Relaxed structures: P43212 Y2Ge2O7(001) on I4/mmm Ca4Bi2O(001)

1 cell of Y2Ge2O7(001) on 2 of Ca4Bi2O(001), with [010] along [1-10]; the film is strained by −1.8% and −1.8% in the plane and +1.2% along its normal. The learned potential PET-MAD placed the film on the substrate, for up to three pairs of terminations. DFT then relaxed up to 6 Å on each side of the interface, with the rest of the substrate held and the rest of the film rigid, and the same atoms of each slab alone.

The interface (12 Bi, 24 Ca, 12 Ge, 48 O and 12 Y atoms), relaxed in r2SCAN+rVV10:
108
Lattice="4.7218 4.7218 0 -4.7218 4.7218 0 0 0 57.6" pbc="T T F"
Ca -0.003 4.722 7
Ca 4.719 4.722 7
Bi 2.355 2.361 7.144
Bi 2.355 7.083 7.144
Ca 0 2.36 9.526
Ca -2.363 4.721 9.525
O -0.001 4.72 9.462
Ca 2.358 4.721 9.525
O 4.721 4.72 9.462
Ca -0.001 7.082 9.526
Bi -2.361 2.361 11.844
Bi 2.361 2.361 11.844
Ca 0 0 12.216
Ca 0 4.722 12.216
Ca -2.361 2.361 15.074
Ca 2.361 2.361 15.074
Bi 0 0 15.445
Bi 0 4.722 15.445
O -2.361 2.361 17.761
Ca 0 2.361 17.761
O 2.361 2.361 17.761
Ca -2.361 4.722 17.761
Ca 2.361 4.722 17.761
Ca 0 7.083 17.761
Bi 0 0 20.078
Bi 0 4.722 20.078
Ca -2.361 2.361 20.449
Ca 2.361 2.361 20.449
Ca 0 0 23.307
Ca 0 4.722 23.307
Bi -2.361 2.361 23.678
Bi 2.361 2.361 23.678
O 4.693 4.712 25.939
Ca -0.002 2.352 26.008
Ca -2.375 4.734 25.984
O 0.014 4.728 25.992
Ca 2.357 4.706 25.975
Ca -0.013 7.085 25.972
Bi -2.375 2.456 28.32
Bi -2.399 6.998 28.351
Ca 0.043 4.769 28.619
Ca 4.6 4.62 28.71
O 3.636 5.035 30.694
O 0.531 4.102 30.779
Y -1.011 2.438 31.321
Ge 2.066 4.621 31.432
O 1.845 6.217 32.164
O 2.615 3.576 32.787
O 0.415 2.197 33.04
O -1.861 3.533 33.432
O -4.245 4.338 33.957
Y -2.532 5.744 33.973
Ge -0.22 3.438 34.103
O -0.1 5.157 34.106
Ge 3.494 4.195 34.203
Y 1.197 6.891 34.174
O -1.212 7.334 34.977
O 2.663 5.419 35.088
O 0.199 2.666 35.643
O -2.515 5.36 36.182
O 1.459 7.358 36.549
Y -0.968 6.775 37.115
Ge -3.402 4.276 37.192
O 0.278 5.003 37.242
Ge 0.351 3.277 37.297
O -0.406 9.005 37.251
Y 2.554 5.576 37.377
O 2.003 3.221 37.932
O -0.685 2.294 38.27
O -2.713 4.499 38.81
O -0.763 6.64 39.361
O 1.98 5.837 39.681
Y 2.555 3.427 40.247
Ge 0.33 5.715 40.323
O 0.322 3.989 40.383
Ge -3.392 4.747 40.429
O 4.326 4.673 40.373
Y -0.97 2.226 40.508
O 1.384 1.678 41.065
O -2.409 3.71 41.401
O 0.107 6.406 41.94
O 2.692 3.634 42.492
O -1.23 1.657 42.814
Y 1.18 2.232 43.378
O -0.065 4.003 43.506
O -4.103 4.72 43.512
Ge 3.615 4.729 43.455
Y -2.34 3.429 43.64
Ge -0.141 5.729 43.561
O -1.793 5.783 44.196
O 0.882 6.739 44.527
O 2.986 4.632 45.109
O 0.798 2.168 45.534
O -1.852 3.185 46.021
O -0.098 4.977 46.333
Y -2.316 5.621 46.436
Ge -0.14 3.254 46.499
Ge 3.693 4.34 46.713
Y 1.045 6.718 46.831
O -4.024 4.343 46.987
O -1.223 7.368 47.055
O 2.897 5.532 47.713
O 0.569 2.902 48.071
O 0.5 5.723 49.037
Ge 0.327 3.955 49.542
Y 2.556 5.906 49.816
O -1.137 3.163 50.101
O 1.789 4.024 50.51

The strained slab of P43212 Y2Ge2O7(001) alone (12 Ge, 42 O and 12 Y atoms), relaxed in r2SCAN+rVV10:
66
Lattice="4.7218 4.7218 0 -4.7218 4.7218 0 0 0 33.6" pbc="T T F"
O 3.327 5.297 6.759
O 0.533 3.904 7.133
Y -0.967 2.425 7.732
Ge 1.938 4.746 7.679
O 1.651 6.328 8.443
O 2.659 3.746 9.023
O 0.472 2.147 9.428
O -1.827 3.452 9.803
O -4.245 4.301 10.343
Y -2.514 5.654 10.368
Ge -0.19 3.384 10.485
Ge 3.473 4.193 10.513
O -0.111 5.105 10.514
Y 1.169 6.858 10.514
O -1.273 7.324 11.287
O 2.661 5.412 11.432
O 0.19 2.613 12.023
O -2.51 5.332 12.554
O 1.432 7.34 12.913
Y -0.986 6.759 13.475
Ge -3.42 4.26 13.552
O 0.26 4.988 13.601
O -0.424 8.989 13.611
Ge 0.333 3.261 13.657
Y 2.535 5.56 13.736
O 1.985 3.205 14.291
O -0.703 2.278 14.63
O -2.731 4.483 15.17
O -0.781 6.624 15.72
O 1.962 5.821 16.041
Y 2.537 3.411 16.606
O 0.304 3.973 16.743
O 4.308 4.657 16.732
Ge 0.312 5.699 16.683
Ge -3.41 4.731 16.789
Y -0.988 2.21 16.868
O 1.366 1.662 17.425
O -2.427 3.694 17.761
O 0.089 6.39 18.3
O 2.674 3.618 18.852
O -1.249 1.641 19.174
Y 1.162 2.216 19.737
Ge 3.597 4.713 19.815
O -0.083 3.987 19.866
O -4.121 4.704 19.871
Ge -0.159 5.713 19.92
Y -2.358 3.413 20
O -1.811 5.767 20.556
O 0.864 6.723 20.887
O 2.968 4.616 21.468
O 0.78 2.152 21.894
O -1.871 3.169 22.381
O -0.116 4.961 22.693
Y -2.334 5.605 22.796
Ge -0.159 3.238 22.859
Ge 3.675 4.324 23.073
Y 1.027 6.702 23.191
O -4.042 4.327 23.346
O -1.242 7.352 23.415
O 2.879 5.516 24.073
O 0.55 2.887 24.431
O 0.482 5.708 25.397
Ge 0.308 3.939 25.901
Y 2.538 5.891 26.175
O -1.155 3.147 26.461
O 1.771 4.008 26.87
